Relaxed structures from a DFT study of gaseous InHMeCl; name: chlorohydrido(methyl)indium

They can include metastable forms and fragments. An ion may have rearranged or come apart. Learned potentials proposed many of the starting structures.

The neutral form of InHMeCl (1 C, 1 Cl, 4 H and 1 In atoms, singlet), relaxed in ωB97X-D3(BJ):
7
pbc="F F F"
In -0.147 -0.951 -0.504
H 0.204 -1.845 -1.91
C 0.29 0.992 0.235
H -0.636 1.459 0.575
H 0.761 1.624 -0.518
H 0.957 0.902 1.094
Cl -1.429 -2.182 1.028

The cation of InHMeCl (1 C, 1 Cl, 4 H and 1 In atoms, charge +1, doublet), relaxed in ωB97X-D3(BJ):
7
pbc="F F F"
In -0.209 -1.232 -0.648
H 0.747 -1.206 -2.007
C 0.253 1.008 0.395
H -0.691 1.136 0.916
H 0.432 1.574 -0.515
H 1.117 0.688 0.975
Cl -1.647 -1.968 0.885

The anion of InHMeCl (1 C, 1 Cl, 4 H and 1 In atoms, charge -1, doublet), relaxed in ωB97X-D3(BJ):
7
pbc="F F F"
In -0.504 -0.842 -0.84
H 0.806 -1.902 -1.436
C 0.213 0.986 0.171
H -0.628 1.539 0.596
H 0.749 1.639 -0.525
H 0.89 0.702 0.983
Cl -1.526 -2.123 1.053
